Relaxed crystal structures

CsMoTeO6 (C2), relaxed in r2SCAN:
{"group": "I2", "cell": {"a": 7.419, "b": 7.627, "c": 10.369, "beta": 87.85}, "sites": [["Te", "2a", 0, 0.0674, 0], ["Te", "2b", 0.5, 0.018, 0], ["Mo", "4c", 0.2637, 0.2916, 0.2506], ["Cs", "4c", 0.7602, 0.0364, 0.3826], ["O", "4c", 0.2719, 0.0308, 0.9242], ["O", "4c", 0.2086, 0.0128, 0.2939], ["O", "4c", 0.0503, 0.2368, 0.1268], ["O", "4c", 0.0784, 0.7684, 0.1322], ["O", "4c", 0.4173, 0.2029, 0.1161], ["O", "4c", 0.4339, 0.8376, 0.1245]]}

Ag3Mo2O8 (P-1), relaxed in r2SCAN:
{"group": "P-1", "cell": {"a": 6.676, "b": 7.033, "c": 4.907, "alpha": 95.74, "beta": 113.42, "gamma": 56.15}, "sites": [["Ag", "1d", 0.5, 0, 0], ["Ag", "2i", 0.6398, 0.6114, 0.565], ["Mo", "2i", -0.0253, 0.1712, 0.255], ["O", "2i", 0.2022, 0.9768, 0.0435], ["O", "2i", 0.7857, 0.1991, 0.4561], ["O", "2i", 0.2389, 0.1817, 0.5534], ["O", "2i", 0.7828, 0.441, 0.0374]]}
